Relaxed surfaces of Y4C5 (Pmc21)

Miller indices refer to the conventional cell with roughly a = 3.7 Å, b = 6.6 Å, c = 12.0 Å. A slab's termination, or an adsorbate's site, needn't be the most stable one. Unless it was free, the lattice is the bulk crystal's, which may come from another functional.

A (120) slab (50 C and 40 Y atoms), relaxed in r2SCAN:
90
Lattice="9.8761 0 0 0 11.9498 0 0 0 26.8553" pbc="T T F"
C 0.405 8.695 7.82
C 5.344 9.206 7.821
C 5.329 7.915 7.915
C 0.39 9.985 7.913
Y 7.818 8.335 8.119
Y 2.881 9.566 8.118
Y 0.901 0.366 8.616
Y 5.839 5.587 8.619
Y 0.771 6.416 8.585
Y 5.709 11.485 8.584
C 8.294 6.016 8.696
C 3.356 11.886 8.693
C 1.192 2.775 8.923
C 6.13 3.177 8.925
Y 3.692 2.297 9.12
Y 8.629 3.654 9.121
C 6.405 1.921 9.215
C 1.466 4.031 9.216
C 2.196 7.792 10.098
C 7.133 10.11 10.097
Y 5.045 8.345 10.494
C 7.476 8.856 10.458
C 2.537 9.047 10.457
Y 0.107 9.558 10.493
Y 8.003 0.515 10.981
Y 3.066 5.437 10.982
C 5.476 5.991 10.979
Y 7.929 6.535 11.031
Y 2.991 11.367 11.03
C 0.537 11.91 10.977
Y 0.999 2.303 11.498
C 8.418 2.809 11.502
C 3.479 3.142 11.501
Y 5.936 3.648 11.499
C 3.668 1.838 11.7
C 8.611 4.113 11.704
C 9.567 7.794 12.783
C 4.628 10.107 12.782
Y 2.283 8.289 12.927
C 4.716 8.79 12.903
C 9.653 9.111 12.902
Y 7.22 9.613 12.928
Y 5.259 0.501 13.434
Y 0.321 5.451 13.436
C 2.754 5.963 13.428
Y 5.187 6.476 13.421
Y 0.248 11.426 13.42
C 7.691 11.938 13.428
Y 8.162 2.314 13.928
Y 3.225 3.638 13.927
C 5.729 2.815 13.952
C 0.793 3.136 13.954
C 0.879 1.819 14.073
C 5.818 4.132 14.074
C 6.777 7.812 15.155
C 1.835 10.087 15.151
Y 9.446 8.278 15.357
C 2.028 8.784 15.353
C 6.967 9.117 15.354
Y 4.509 9.623 15.356
Y 2.517 0.56 15.824
Y 7.455 5.392 15.826
C 4.97 0.016 15.876
C 0.032 5.936 15.878
Y 2.442 6.49 15.875
Y 7.38 11.412 15.874
Y 5.4 2.37 16.361
C 2.97 2.881 16.397
C 7.908 3.072 16.398
Y 0.462 3.583 16.362
C 8.249 1.817 16.757
C 3.312 4.135 16.758
C 4.041 7.896 17.64
C 8.979 10.005 17.64
Y 6.753 8.272 17.736
Y 1.816 9.629 17.734
C 9.253 8.75 17.933
C 4.315 9.152 17.93
C 2.152 0.041 18.16
C 7.09 5.911 18.162
Y 9.545 6.341 18.239
Y 4.607 11.561 18.236
Y 9.675 0.441 18.27
Y 4.736 5.51 18.271
Y 2.628 2.36 18.737
Y 7.565 3.591 18.737
C 5.116 1.94 18.941
C 0.179 4.011 18.942
C 0.164 2.72 19.035
C 5.102 3.232 19.034

A (011) slab (20 C and 16 Y atoms), relaxed in r2SCAN with the first 14 atoms held:
36
Lattice="3.6786 0 0 0 13.6457 0 0 0 26.1566" pbc="T T F"
Y 0 6.816 10.839
C 1.839 13.077 10.895
Y 1.839 3.578 11.444
C 1.839 12.214 11.896
Y 0 0.686 12.096
Y 1.839 9.54 12.056
C 1.839 7.162 12.541
C 1.839 5.854 12.737
C 1.839 2.012 13.42
C 1.839 0.807 13.979
Y 0 7.268 14.354
Y 1.839 12.092 14.511
C 1.839 9.585 14.781
Y 1.839 4.292 14.913
C 1.839 11.188 8.051
C 1.839 12.449 8.111
Y 0 4.181 8.652
Y 1.839 8.841 8.783
C 1.839 6.464 9.1
Y 1.839 1.075 9.181
C 1.839 5.278 9.701
Y 0 11.63 9.803
C 0 2.41 10.155
C 0 9.288 10.328
C 1.839 8.47 15.516
Y 0 1.133 15.61
C 0 5.509 16.143
C 0 12.385 16.235
Y 0 9.991 16.649
C 1.839 2.67 16.713
Y 1.839 6.84 17.223
C 1.839 1.526 17.39
Y 0 3.79 17.738
Y 1.839 12.774 17.766
C 1.839 9.101 18.328
C 1.839 10.363 18.407

A (013) slab (30 C and 24 Y atoms), relaxed in r2SCAN with the first 22 atoms held:
54
Lattice="3.6786 0 0 0 23.097 0 0 0 25.3753" pbc="T T F"
C 1.839 17.716 10.711
Y 0 19.592 10.908
Y 0 5.778 11.059
C 1.839 7.585 11.237
Y 1.839 2.901 11.453
Y 0 9.272 11.65
C 1.839 11.082 12.135
C 1.839 20.742 12.209
Y 1.839 13.803 12.289
C 1.839 7.337 12.536
C 0 15.423 12.623
C 0 4.052 12.731
C 1.839 0.864 12.939
Y 1.839 17.09 13.049
C 1.839 19.707 13.032
C 1.839 10.318 13.221
Y 0 21.74 13.727
Y 1.839 5.101 14.01
C 1.839 0.257 14.12
Y 0 2.133 14.317
Y 0 11.416 14.467
C 1.839 13.223 14.646
C 1.839 2.062 7.714
Y 0 0.398 7.849
Y 1.839 20.337 8.151
Y 0 3.721 8.328
C 1.839 5.548 8.878
Y 1.839 8.099 8.93
C 1.839 1.746 9.04
C 0 21.538 9.213
C 0 9.714 9.263
C 1.839 14.837 9.269
Y 1.839 11.242 9.594
C 1.839 18.457 9.61
C 1.839 13.675 9.732
C 1.839 4.63 9.847
Y 0 16.16 10.211
Y 1.839 22.589 10.649
Y 1.839 8.499 14.836
Y 0 14.763 15.154
C 1.839 3.318 15.624
C 1.839 17.226 15.579
Y 1.839 19.637 15.706
C 1.839 12.576 15.802
C 0 21.151 16.018
C 1.839 16.084 16.093
C 0 9.594 16.238
C 1.839 2.183 16.317
C 1.839 6.455 16.438
Y 1.839 22.813 16.403
Y 0 4.268 17.06
Y 1.839 10.765 17.307
C 1.839 5.779 17.61
Y 0 7.64 17.589

A (102) slab (40 C and 32 Y atoms), relaxed in r2SCAN with the first 28 atoms held:
72
Lattice="6.5885 0 0 0 14.033 0 0 0 27.2798" pbc="T T F"
C 5.719 5.669 11.452
C 0.87 12.686 11.452
C 2.587 6.555 11.997
C 4.002 13.572 11.997
C 1.751 3.148 12.06
C 5.811 6.797 12.146
C 4.838 10.165 12.06
C 0.778 13.814 12.146
C 4.461 0.594 12.647
C 2.127 7.611 12.647
Y 0.929 5.149 13.292
Y 5.659 12.166 13.292
Y 0.104 1.76 13.365
Y 6.484 8.776 13.365
Y 3.31 2.654 13.915
Y 3.278 9.67 13.915
Y 4.226 6.257 13.974
Y 2.363 13.274 13.974
C 5.719 3.74 14.584
C 0.87 10.757 14.584
C 2.587 4.627 15.13
C 4.002 11.643 15.13
C 1.751 1.22 15.192
C 4.838 8.236 15.192
C 5.811 4.868 15.279
C 0.778 11.885 15.279
C 2.127 5.682 15.78
C 4.461 12.699 15.78
Y 3.134 6.582 7.727
Y 3.455 13.598 7.727
Y 2.486 3.053 7.905
Y 4.102 10.069 7.905
C 1.511 0.708 8.458
C 5.078 7.724 8.458
C 4.185 1.487 8.824
C 2.404 8.503 8.824
C 1.859 5.04 8.948
C 4.73 12.057 8.948
C 0.839 1.671 9.023
C 5.749 8.688 9.023
C 4.278 2.572 9.578
C 2.311 9.589 9.578
Y 5.739 0.039 10.095
Y 0.849 7.055 10.095
Y 0.092 3.674 10.187
Y 6.497 10.691 10.187
Y 3.34 4.573 10.816
Y 3.248 11.59 10.816
Y 2.448 1.179 10.897
Y 4.14 8.196 10.897
Y 0.887 3.219 16.364
Y 6.537 6.865 16.443
Y 5.701 10.236 16.364
Y 0.051 13.881 16.443
Y 3.3 0.738 17.119
Y 3.289 7.755 17.119
Y 4.162 4.366 17.193
Y 2.426 11.382 17.193
C 5.671 1.825 17.666
C 0.918 8.842 17.666
C 2.502 2.724 18.239
C 4.087 9.74 18.239
C 5.083 6.37 18.323
C 1.505 13.386 18.323
C 5.746 2.926 18.416
C 0.842 9.942 18.416
C 1.82 3.692 18.791
C 4.768 10.708 18.791
Y 0.841 1.356 19.35
Y 5.747 8.373 19.35
Y 6.465 4.842 19.504
Y 0.124 11.858 19.504

A (113) slab (50 C and 40 Y atoms), relaxed in r2SCAN with the first 42 atoms held:
90
Lattice="7.5459 0 0 -2.1659 15.3507 0 0 0 29.9164" pbc="T T F"
Y 0.2 1.033 12.184
C 4.177 4.309 12.265
C 4.224 7.812 12.417
C 5.488 0.073 12.496
C 4.391 11.309 12.651
Y 0.988 14.532 12.809
Y 1.896 4.174 13.227
C -0.137 9.441 13.309
C -0.431 3.058 13.364
Y 1.966 7.71 13.422
C 4.792 12.133 13.603
Y 4.771 2.154 13.659
Y 2.063 11.411 13.77
C 2.303 1.29 13.899
C 6.713 4.164 13.967
Y 4.765 5.912 13.98
C -0.217 10.5 14.106
Y 4.941 9.39 14.204
Y 3.787 14.368 14.684
C 2.383 2.293 14.765
C 2.431 5.796 14.918
C 1.529 13.408 14.996
C 2.597 9.293 15.151
Y -0.806 12.516 15.309
Y 0.103 2.158 15.727
C 5.615 7.425 15.809
C 5.321 1.042 15.864
Y 0.172 5.694 15.922
C 2.999 10.117 16.104
Y 2.977 0.138 16.16
Y 0.27 9.395 16.27
C -1.656 14.624 16.399
C 4.92 2.148 16.468
Y 2.972 3.896 16.48
C 5.535 8.484 16.606
Y 3.148 7.374 16.704
Y 1.994 12.352 17.185
C 0.59 0.277 17.266
C 0.637 3.78 17.418
C -0.265 11.392 17.497
C 0.804 7.277 17.651
Y 4.947 10.5 17.809
C 2.894 1.488 8.344
C 2.984 0.248 8.55
Y 5.67 11.618 8.555
C 3.99 13.363 8.689
Y 0.486 0.051 8.926
C 3.511 14.498 9.1
Y 1.281 13.322 9.248
Y 1.966 3.1 9.821
C -0.143 2.07 10.068
C 5.809 9.931 10.111
C -1.146 13.206 10.052
Y 5.007 1.212 10.208
Y 3.599 6.171 10.846
C 1.317 5.152 10.857
Y 3.692 9.787 10.996
C 1.982 11.531 10.99
C -1.003 14.183 10.994
Y 6.566 4.158 11.185
Y 4.04 13.44 11.344
C 4.119 3.302 11.357
C 0.901 6.261 11.422
Y -0.985 8.065 11.396
C 1.608 12.617 11.615
Y -0.756 11.408 11.683
Y 5.819 0.136 18.222
C 3.854 5.319 18.314
C 1.317 14.312 18.338
Y 5.907 3.554 18.535
Y -1.092 13.459 18.582
C 1.355 7.999 18.662
Y 6.061 7.422 18.758
C 2.961 0.051 18.862
Y 1.271 1.811 18.891
C 4.007 12.658 18.932
Y 1.439 5.413 19.072
C 3.839 6.33 19.165
C 6.669 1.673 19.759
Y 0.141 10.372 19.802
C 4.07 13.682 19.832
C 5.35 9.455 19.909
Y 3.227 8.359 20.254
Y 1.635 13.667 20.705
C -0.557 12.427 20.828
Y 4.636 11.521 21.022
C -1.061 13.559 21.239
Y 4.808 15.309 21.316
C 2.266 10.167 21.519
C 2.116 11.417 21.469

A (012) slab (30 C and 24 Y atoms), relaxed in r2SCAN with the first 22 atoms held:
54
Lattice="3.6786 0 0 0 17.7885 0 0 0 28.9228" pbc="T T F"
Y 1.839 10.027 11.936
Y 1.839 1.287 12.076
Y 0 4.187 12.241
C 1.839 12.599 12.421
C 1.839 5.926 12.762
C 1.839 16.792 13.145
Y 0 7.503 13.491
Y 0 14.461 13.492
C 0 2.172 13.551
C 1.839 5.434 13.989
C 1.839 15.97 14.187
C 1.839 9.186 14.313
Y 0 17.774 14.74
Y 1.839 2.957 15.007
Y 1.839 11.828 14.986
C 1.839 8.228 15.233
C 0 13.353 15.625
C 1.839 0.865 16.237
Y 1.839 14.907 16.362
Y 1.839 6.168 16.502
Y 0 9.067 16.667
C 1.839 17.48 16.847
Y 1.839 14.192 7.78
Y 0 17.346 8.097
C 1.839 1.219 8.257
C 1.839 12.087 8.817
Y 0 9.716 9.108
C 0 15.164 9.062
Y 0 2.736 9.158
C 1.839 0.644 9.493
C 1.839 11.116 9.737
C 1.839 4.381 10.083
Y 0 12.904 10.371
Y 1.839 6.889 10.567
Y 1.839 15.9 10.651
C 1.839 3.292 10.843
C 0 8.496 11.089
C 1.839 13.792 11.836
C 1.839 10.819 17.135
C 1.839 3.912 17.541
Y 0 1.723 17.854
Y 0 12.227 17.948
C 0 7.037 18.049
C 1.839 10.033 18.191
C 1.839 3.152 18.639
C 1.839 13.447 18.949
C 1.839 14.697 18.955
Y 0 4.93 19.225
Y 1.839 7.894 19.368
Y 1.839 17.034 19.405
C 0 0.668 20.014
Y 1.839 2.151 20.727
C 1.839 5.833 20.769
C 1.839 4.617 21.124

A (111) slab (40 C and 32 Y atoms), relaxed in r2SCAN with the first 29 atoms held:
72
Lattice="7.5459 0 0 1.7933 12.3739 0 0 0 27.0816" pbc="T T F"
C 1.205 2.14 11.29
Y 7.746 4.621 11.376
C 7.115 6.95 11.637
Y 6.022 1.547 11.734
C 6.713 8.205 11.742
C 5.488 3.869 12.049
C 2.431 10.082 11.952
C 5.615 11.932 12.109
Y 4.771 6.242 12.273
C 3.742 0.849 12.41
Y 3.154 3.179 12.696
C 2.303 5.549 12.841
Y 7.718 10.395 12.912
Y 3.148 12.247 12.948
C 2.383 6.816 13.228
C 6.557 0.167 13.854
Y 2.972 8.976 14.148
Y 7.649 7.081 14.162
C 6.958 1.306 14.392
Y 5.953 3.787 14.478
C 5.321 6.116 14.738
Y 4.229 0.713 14.836
C 4.92 7.372 14.844
C 8.183 9.248 15.053
C 3.695 3.035 15.151
C 3.822 11.099 15.211
Y 2.977 5.408 15.374
C 1.949 0.015 15.511
Y 1.36 2.345 15.798
C 2.289 2.346 7.69
Y 3.599 8.802 8.098
Y 6.566 10.647 8.093
C 3.058 3.155 8.279
Y 1.922 5.408 8.354
C 1.325 7.742 8.454
C 8.552 9.013 8.637
Y 7.704 2.348 8.702
C 4.428 10.838 8.919
C 5.717 0.364 9.046
C 7.342 4.679 9.023
Y 6.579 7.068 9.186
C 5.448 1.631 9.313
Y 4.969 4.039 9.596
C 4.041 6.406 9.704
Y 3.144 0.751 9.775
Y 2.04 11.228 9.816
C 4.176 7.667 10.154
C 0.839 0.979 10.735
Y 1.903 7.909 11.068
Y 4.799 9.783 11.097
C 8.06 4.691 15.933
Y 5.89 9.647 15.937
Y 8.93 11.388 16.064
C 8.071 5.968 16.343
C 6.615 11.734 16.949
Y 8.634 8.115 17.211
Y 5.753 6.344 17.261
C 5.364 0.408 17.597
Y 4.142 3.025 17.69
C 3.473 5.333 17.878
Y 4.303 12.307 17.913
C 3.07 6.584 17.979
C 6.168 8.563 18.087
C 1.809 2.225 18.161
C 1.977 10.122 18.293
Y 1.13 4.529 18.374
C 2.085 11.378 18.712
Y 7.246 1.317 18.938
C 6.193 4.55 18.86
Y 4.022 8.78 18.936
Y 7.151 10.494 19.018
C 6.258 3.432 19.434

A (025) slab (60 C and 48 Y atoms), relaxed in r2SCAN with the first 43 atoms held:
108
Lattice="3.6786 0 0 0 40.6988 0 0 0 28.1057" pbc="T T F"
C 1.839 6.895 11.848
C 0 32.272 11.951
C 1.839 37.607 11.984
C 1.839 27.135 12.119
C 1.839 17.034 12.173
Y 0 8.541 12.401
Y 0 18.887 12.526
Y 1.839 21.87 12.468
Y 1.839 33.897 12.515
C 1.839 36.507 12.718
C 1.839 0.055 12.981
C 0 3.249 13.041
C 1.839 10.304 13.035
C 1.839 6.539 13.121
Y 1.839 13.003 13.417
Y 0 28.125 13.453
Y 1.839 25.225 13.605
Y 0 38.474 13.58
C 1.839 29.911 13.782
C 0 14.589 13.886
C 1.839 19.924 13.919
C 1.839 9.452 14.054
C 1.839 40.05 14.107
Y 0 31.557 14.336
Y 1.839 4.187 14.403
Y 1.839 16.214 14.45
Y 0 1.204 14.46
C 1.839 18.824 14.652
C 1.839 23.07 14.916
C 0 26.265 14.975
C 1.839 33.32 14.97
C 1.839 29.555 15.056
Y 0 10.442 15.388
Y 1.839 36.019 15.351
Y 1.839 7.542 15.539
Y 0 20.791 15.515
C 1.839 12.228 15.717
C 0 37.605 15.82
C 1.839 2.241 15.853
C 1.839 22.367 16.042
C 1.839 32.468 15.988
Y 0 13.874 16.27
Y 1.839 27.203 16.337
Y 0 40.653 7.799
C 1.839 1.556 7.897
Y 1.839 37.538 7.912
Y 0 3.198 8.686
C 0 38.65 9.085
C 1.839 1.317 9.236
C 1.839 35.563 9.182
C 1.839 5.085 9.348
Y 1.839 7.605 9.594
Y 1.839 19.839 9.817
Y 0 23.045 9.787
C 1.839 24.716 9.799
Y 0 33.234 9.779
C 0 9.186 10.064
C 1.839 4.064 10.199
C 1.839 34.712 10.213
Y 1.839 10.679 10.518
C 1.839 14.29 10.483
Y 0 26.327 10.524
Y 0 36.558 10.633
Y 1.839 39.576 10.571
C 1.839 13.098 10.865
C 0 20.957 10.969
C 1.839 17.86 11.133
C 1.839 24.274 11.092
C 1.839 28.1 11.216
Y 0 5.114 11.537
Y 0 15.54 11.521
Y 1.839 30.632 11.504
Y 1.839 2.191 11.648
Y 0 24.22 16.405
Y 1.839 39.202 16.406
C 1.839 1.213 16.679
C 1.839 5.383 16.825
C 1.839 11.549 16.831
C 0 8.566 16.982
C 1.839 16.15 16.97
Y 1.839 18.532 17.311
Y 0 33.41 17.286
Y 0 3.251 17.395
C 1.839 14.978 17.421
Y 1.839 30.505 17.443
C 1.839 35.199 17.56
C 0 20.016 17.748
C 1.839 25.294 17.805
C 1.839 4.776 18.013
Y 1.839 9.549 18.209
Y 1.839 21.638 18.272
Y 0 36.658 18.269
Y 0 6.603 18.395
C 1.839 24.103 18.397
C 1.839 34.526 18.704
C 1.839 28.353 18.869
C 0 31.493 18.935
C 1.839 38.053 19.032
C 1.839 39.302 19.015
Y 1.839 0.978 19.232
Y 0 26.135 19.308
C 0 2.462 19.676
C 1.839 7.67 19.828
C 1.839 27.592 19.992
Y 0 29.438 20.124
Y 1.839 32.597 20.072
Y 1.839 4.009 20.203
C 1.839 6.502 20.318

A (023) slab (50 C and 40 Y atoms), relaxed in r2SCAN with the first 44 atoms held:
90
Lattice="3.6786 0 0 0 31.0139 0 0 0 29.9486" pbc="T T F"
C 1.839 10.087 11.835
Y 1.839 5.873 12.034
C 1.839 24.609 12.144
Y 0 19.412 12.476
Y 0 11.794 12.639
Y 1.839 0.055 12.727
C 1.839 17.294 12.674
C 0 7.292 12.884
Y 0 2.901 13.304
Y 1.839 14.697 13.328
C 1.839 20.961 13.53
Y 0 26.299 13.47
C 1.839 28.656 13.459
Y 1.839 8.725 13.836
C 1.839 4.549 14.068
C 1.839 12.45 14.247
C 0 0.72 14.313
C 1.839 19.882 14.303
C 1.839 27.693 14.374
Y 1.839 23.48 14.573
C 1.839 11.202 14.683
Y 0 6.005 15.015
C 1.839 3.886 15.213
Y 0 29.4 15.178
Y 1.839 17.661 15.266
C 0 24.898 15.423
Y 0 20.508 15.843
Y 1.839 1.289 15.867
Y 0 12.892 16.009
C 1.839 15.248 15.997
C 1.839 7.554 16.069
Y 1.839 26.332 16.374
C 1.839 22.155 16.607
C 1.839 6.474 16.842
C 1.839 30.057 16.786
C 1.839 14.286 16.912
C 0 18.327 16.852
Y 1.839 10.072 17.111
C 1.839 28.808 17.221
Y 0 23.611 17.553
Y 0 15.993 17.717
Y 1.839 4.254 17.804
C 1.839 21.493 17.751
C 0 11.491 17.961
Y 1.839 26.865 7.78
Y 0 22.268 8.46
C 1.839 24.638 8.51
Y 0 29.938 8.547
C 1.839 0.547 8.947
C 1.839 16.851 8.936
C 1.839 15.6 9.111
C 0 27.643 9.191
C 1.839 23.547 9.286
Y 1.839 19.286 9.544
Y 0 1.926 10.047
C 1.839 30.81 10.084
Y 1.839 13.418 10.249
C 0 20.781 10.247
Y 0 25.222 10.16
Y 0 16.359 10.75
Y 1.839 28.135 10.868
Y 0 8.779 11.018
C 1.839 11.125 11.003
C 1.839 3.417 11.207
Y 1.839 22.158 11.31
C 1.839 18.011 11.548
C 0 14.136 11.682
C 1.839 25.875 11.74
C 1.839 2.227 11.796
Y 1.839 18.955 18.327
Y 0 7.121 18.377
C 1.839 1.89 18.517
C 1.839 24.72 18.548
Y 0 30.722 18.517
Y 1.839 13.027 18.886
C 1.839 25.854 19.065
C 1.839 8.845 19.179
C 1.839 16.725 19.349
C 0 4.912 19.447
C 1.839 0.996 19.511
C 1.839 15.471 19.531
Y 1.839 28.1 19.736
Y 0 10.164 19.944
C 1.839 7.859 20.066
Y 0 2.677 20.335
C 0 29.406 20.537
Y 1.839 5.59 20.876
Y 1.839 30.756 21.449
C 1.839 3.369 21.994
C 1.839 2.117 22.182

A (014) slab (40 C and 32 Y atoms), relaxed in r2SCAN with the first 25 atoms held:
72
Lattice="3.6786 0 0 0 28.9366 0 0 0 27.1889" pbc="T T F"
C 1.839 24.464 11.376
C 1.839 8.373 11.69
C 1.839 11.413 12.019
C 0 5.133 12.27
C 1.839 27.646 12.507
C 1.839 1.992 12.853
Y 0 12.65 13.128
C 1.839 14.466 13.092
Y 0 16.19 13.304
Y 1.839 6.325 13.417
Y 1.839 20.765 13.404
C 1.839 26.715 13.447
C 0 22.413 13.545
C 1.839 18.044 13.571
Y 1.839 24.118 13.772
Y 1.839 9.839 13.858
Y 0 28.815 13.897
C 1.839 1.528 14.097
Y 0 3.415 14.071
C 1.839 14.373 14.411
C 1.839 17.413 14.74
C 0 11.133 14.991
C 1.839 4.71 15.228
C 1.839 7.992 15.574
C 1.839 20.467 15.812
Y 0 0.306 7.431
C 1.839 5.393 7.87
C 1.839 1.719 8.088
Y 0 3.73 8.091
Y 1.839 26.537 8.448
C 1.839 5.39 9.148
C 1.839 2.375 9.261
C 0 27.88 9.359
C 1.839 25.008 10.18
C 1.839 21.432 10.299
Y 0 6.66 10.373
C 1.839 8.47 10.372
Y 1.839 0.236 10.527
Y 0 10.231 10.668
Y 1.839 14.705 10.728
C 1.839 12.164 10.922
C 0 16.344 10.891
C 1.839 20.324 10.879
Y 1.839 17.904 11.033
Y 0 22.858 11.063
Y 1.839 3.801 11.179
Y 0 26.34 11.382
Y 0 18.624 15.831
Y 0 22.056 16.145
Y 1.839 26.9 16.097
C 1.839 3.804 16.203
Y 1.839 12.314 16.179
C 0 28.42 16.196
C 1.839 24.488 16.261
Y 1.839 1.191 16.489
Y 0 5.943 16.532
Y 1.839 15.808 16.527
C 1.839 7.57 16.833
Y 0 9.421 16.802
C 1.839 19.945 17.03
C 1.839 23.457 16.975
C 0 17.034 17.826
C 1.839 10.704 17.944
C 1.839 14.035 18.256
Y 1.839 3.999 18.747
Y 1.839 18.315 18.74
C 1.839 9.652 18.78
C 0 5.532 18.894
Y 1.839 7.236 19.143
C 1.839 13.192 19.293
Y 0 15.19 19.301
Y 0 11.544 19.41

A (021) slab (40 C and 32 Y atoms), relaxed in r2SCAN with the first 36 atoms held:
72
Lattice="3.6786 0 0 0 24.7911 0 0 0 29.6218" pbc="T T F"
C 1.839 18.801 11.93
C 1.839 0.233 12.019
C 1.839 11.582 12.139
C 1.839 4.128 12.249
C 0 14.569 12.183
Y 1.839 21.302 12.251
C 1.839 23.722 12.282
C 1.839 5.446 12.363
Y 1.839 7.871 12.444
C 1.839 17.549 12.37
C 1.839 10.509 12.912
Y 0 12.522 13.599
Y 1.839 15.487 13.637
Y 0 18.776 13.803
Y 0 23.663 13.943
Y 1.839 2.103 14.002
C 0 21.26 13.97
Y 0 5.127 14.151
C 1.839 7.281 15.106
C 1.839 13.504 15.195
C 1.839 0.062 15.315
C 0 3.049 15.358
Y 1.839 9.782 15.426
C 1.839 17.399 15.425
C 1.839 6.029 15.546
C 1.839 12.202 15.458
C 1.839 18.717 15.539
Y 1.839 21.143 15.62
C 1.839 23.78 16.087
Y 0 1.002 16.775
Y 1.839 3.967 16.813
Y 0 7.256 16.979
C 0 9.74 17.146
Y 0 12.143 17.118
Y 1.839 15.374 17.177
Y 0 18.398 17.327
Y 1.839 0.354 7.739
Y 0 3.393 7.887
C 1.839 5.516 8.846
C 1.839 10.372 8.948
C 1.839 23.076 8.924
C 0 1.286 8.955
Y 1.839 7.917 9.11
C 1.839 4.23 9.177
C 1.839 11.588 9.294
C 1.839 22.225 9.868
Y 0 23.971 10.424
Y 1.839 2.198 10.519
Y 0 5.447 10.651
C 0 7.995 10.709
Y 0 10.407 10.744
Y 1.839 13.563 10.856
Y 0 16.68 11.079
C 1.839 20.551 18.238
C 1.839 1.945 18.266
C 1.839 5.994 18.385
Y 1.839 23.026 18.547
C 1.839 13.383 18.555
C 1.839 0.681 18.652
Y 1.839 9.699 18.736
C 0 16.274 18.656
C 1.839 19.298 18.714
C 1.839 7.198 18.768
C 1.839 12.112 18.944
Y 0 14.235 19.812
Y 1.839 17.328 20.014
Y 0 0.626 20.197
Y 0 20.491 20.16
C 0 23.057 20.352
C 1.839 19.282 21.57
C 1.839 20.505 21.918
Y 1.839 22.884 21.877

A (131) slab (60 C and 48 Y atoms), relaxed in r2SCAN with the first 41 atoms held:
108
Lattice="12.5032 0 0 -3.2469 12.4361 0 0 0 26.7469" pbc="T T F"
C 5.822 3.387 11.426
Y 7.023 6.124 11.375
Y 0.069 3.549 11.457
C 1.208 6.113 11.646
C 7.088 3.669 11.71
Y 3.599 2.29 11.89
C 0.111 0.974 11.97
Y 9.23 8.834 11.951
Y 6.862 1.073 12.102
C 1.377 1.353 12.099
C 9.244 6.379 12.256
C 4.616 0.051 12.432
C 5.836 11.822 12.46
Y 9.309 3.892 12.644
Y -0.852 11.583 12.589
C 4.652 11.269 12.657
C -1.059 9.029 12.926
Y 2.437 10.308 12.91
Y 5.941 9.106 13.238
C 4.739 6.369 13.289
Y -1.013 6.531 13.319
C 0.126 9.095 13.509
C 6.005 6.651 13.573
C -0.971 3.956 13.833
Y 2.516 5.272 13.752
Y 8.148 11.816 13.814
Y 5.779 4.055 13.965
C 0.295 4.335 13.961
C 8.162 9.361 14.119
C 8.001 2.368 14.323
C 3.533 3.033 14.295
C 6.816 1.815 14.52
Y 1.313 2.129 14.452
Y 8.227 6.874 14.507
Y 4.602 0.854 14.772
C -2.141 12.011 14.788
Y 4.858 12.087 15.101
C 3.657 9.35 15.151
Y -2.096 9.512 15.182
C 4.923 9.632 15.436
C -0.956 12.077 15.372
C 4.887 9.706 7.802
Y 6.026 12.412 7.78
C 6.159 10.005 7.908
C 0.424 7.744 8.144
Y 2.715 8.664 8.222
Y 11.389 2.693 8.312
C -0.627 7.135 8.506
Y 5.855 7.519 8.53
C 11.38 0.297 8.703
C 6.752 5.184 8.767
C 3.616 6.476 8.893
C 7.941 5.622 8.984
Y 8.291 10.335 9.029
C 1.078 3.077 9.09
Y 1.421 5.558 9.065
Y 4.53 4.323 9.292
Y 8.092 3.107 9.545
C 6.945 0.324 9.63
Y 1.152 0.657 9.65
C 2.285 3.145 9.676
C 8.201 0.67 9.82
Y 10.298 5.848 10.044
C -0.799 10.957 10.074
Y 1.506 11.774 10.054
C 10.315 3.362 10.35
C -1.971 10.39 10.284
Y 4.743 10.492 10.274
C 6.965 8.901 10.535
C 2.41 9.519 10.476
Y 0.134 8.658 10.619
C 5.778 8.305 10.812
Y 10.397 0.879 10.874
C -0.004 6.045 11.104
Y 3.565 7.36 11.139
Y 1.403 8.259 15.522
Y 10.288 2.361 15.589
C -0.808 7.324 15.782
C 10.449 6.821 15.884
Y 4.756 6.995 15.928
C 7.088 12.337 16.08
C 6.903 5.275 16.169
C 2.499 6.049 16.19
Y 0.213 5.141 16.293
Y 7.145 9.827 16.445
C 5.76 4.696 16.483
Y 3.439 3.817 16.603
C -0.056 2.532 16.696
Y 7.021 2.544 16.896
C 5.869 0.049 17.016
Y 0.084 0.086 16.975
C 1.197 2.843 16.967
Y 9.119 5.319 17.436
Y 0.355 11.291 17.381
C 7.123 0.136 17.472
C 9.447 10.024 17.505
Y 3.49 10.074 17.559
C 9.279 2.933 17.744
C 1.29 9.121 17.782
C -1.864 10.433 17.796
C 5.592 8.519 18.019
Y -0.95 8.136 18.055
Y 9.336 0.517 18.18
Y 2.23 6.963 18.415
C 4.547 7.91 18.403
C -1.269 5.644 18.64
Y 11.376 3.226 18.728
C 0 5.914 18.784
